Relaxed crystal structures

TaSbO5 (P-1), relaxed in r2SCAN:
{"group": "P-1", "cell": {"a": 6.862, "b": 4.825, "c": 5.477, "alpha": 89.63, "beta": 102.73, "gamma": 69.72}, "sites": [["Ta", "2i", 0.263, 0.1271, 0.2789], ["Sb", "2i", 0.2929, 0.6053, 0.7801], ["O", "2i", -0.0083, 0.1024, 0.2472], ["O", "2i", 0.2197, 0.324, 0.9677], ["O", "2i", 0.2106, 0.4621, 0.4624], ["O", "2i", 0.4071, 0.8678, 0.6208], ["O", "2i", 0.4066, 0.7199, 0.1248]]}
